Relaxed point defects in Sc2PdAl8 (P4/mmm)

Each is one defect in a periodic cell, named by the atoms that it adds and removes. Nearby atoms may have rearranged, and its site needn't be the most stable one. Unless it was free, the lattice is the bulk crystal's, which may come from another functional.

One Sc vacancy (Al64Pd8Sc15), relaxed in LDA:
87
Lattice="-8.2367 -8.2367 0 0 8.2367 10.6924 -16.4734 16.4734 21.3849" pbc="T T T"
Al -6.181 -4.132 1.422
Al -4.104 -2.056 1.422
Al -8.237 -6.232 1.472
Al -2.005 0 1.472
Al -6.174 -2.063 3.319
Al -2.035 2.035 3.314
Sc -8.237 -4.105 3.367
Sc -4.132 0 3.367
Al -10.288 -4.12 5.342
Al -4.117 2.051 5.342
Al -8.237 -2.063 5.353
Al -6.174 0 5.353
Sc -8.237 0 7.334
Sc -4.118 4.118 7.32
Al -10.298 -2.061 7.38
Al -6.176 2.061 7.38
Al -10.302 0 9.296
Al -8.237 2.065 9.296
Al -6.178 4.123 9.288
Al -4.123 6.178 9.288
Pd -8.237 0 10.671
Pd -12.355 4.118 10.706
Pd -8.237 4.113 10.704
Pd -4.113 8.237 10.704
Al -16.473 2.06 12.099
Al -12.341 2.056 12.114
Al -14.418 4.132 12.114
Al -10.292 4.104 12.114
Al -12.369 6.181 12.114
Al -8.237 6.177 12.099
Al -10.296 8.237 12.099
Al -6.177 8.237 12.099
Al -14.439 6.202 14.006
Al -10.299 6.174 14.011
Al -10.299 10.299 14.011
Al -6.174 10.299 14.011
Sc -16.473 4.105 14.059
Sc -12.355 4.118 14.06
Sc -12.341 8.237 14.059
Sc -8.237 8.237 14.06
Al -18.524 4.12 16.035
Al -14.422 4.12 16.035
Al -16.473 6.233 15.964
Al -12.357 6.186 16.035
Al -14.47 8.237 15.964
Al -10.299 8.237 16.045
Al -12.357 10.288 16.035
Al -8.237 10.299 16.045
Sc -16.473 8.237 18.01
Sc -12.357 8.237 18.018
Sc -12.355 12.355 18.013
Sc -8.237 12.357 18.018
Al -18.525 6.185 18.054
Al -14.421 6.185 18.054
Al -14.421 10.289 18.054
Al -10.298 10.298 18.073
Al -18.539 8.237 19.969
Al -14.407 8.237 19.969
Al -16.473 10.303 19.969
Al -12.359 10.296 19.981
Al -14.415 12.351 19.981
Al -10.296 12.359 19.981
Al -12.351 14.415 19.981
Al -8.237 14.407 19.969
Pd -16.473 8.237 21.373
Pd -20.592 12.355 21.398
Pd -16.473 12.361 21.397
Pd -12.361 16.473 21.397
Al -20.606 10.292 22.807
Al -18.529 12.369 22.807
Al -16.473 14.469 22.857
Al -14.469 16.473 22.857
Al -18.508 14.439 24.699
Al -14.439 18.508 24.699
Sc -20.592 12.355 24.752
Al -22.659 12.353 26.727
Al -20.59 14.422 26.727
Al -18.477 16.473 26.657
Al -16.473 18.477 26.657
Sc -20.59 16.473 28.711
Al -18.525 18.525 28.746
Sc -16.473 20.59 28.711
Al -22.649 14.412 28.765
Al -22.645 16.473 30.681
Al -20.587 18.532 30.673
Al -18.532 20.587 30.673
Al -16.473 22.645 30.681
